Relaxed crystal structures

EuVO4 (I41/amd), relaxed in r2SCAN:
{"group": "I4_1/amd", "origin": 2, "cell": {"a": 7.247, "c": 6.36}, "sites": [["Eu", "4a", 0, 0.75, 0.125], ["V", "4b", 0, 0.25, 0.375], ["O", "16h", 0, 0.0685, 0.2036]]}
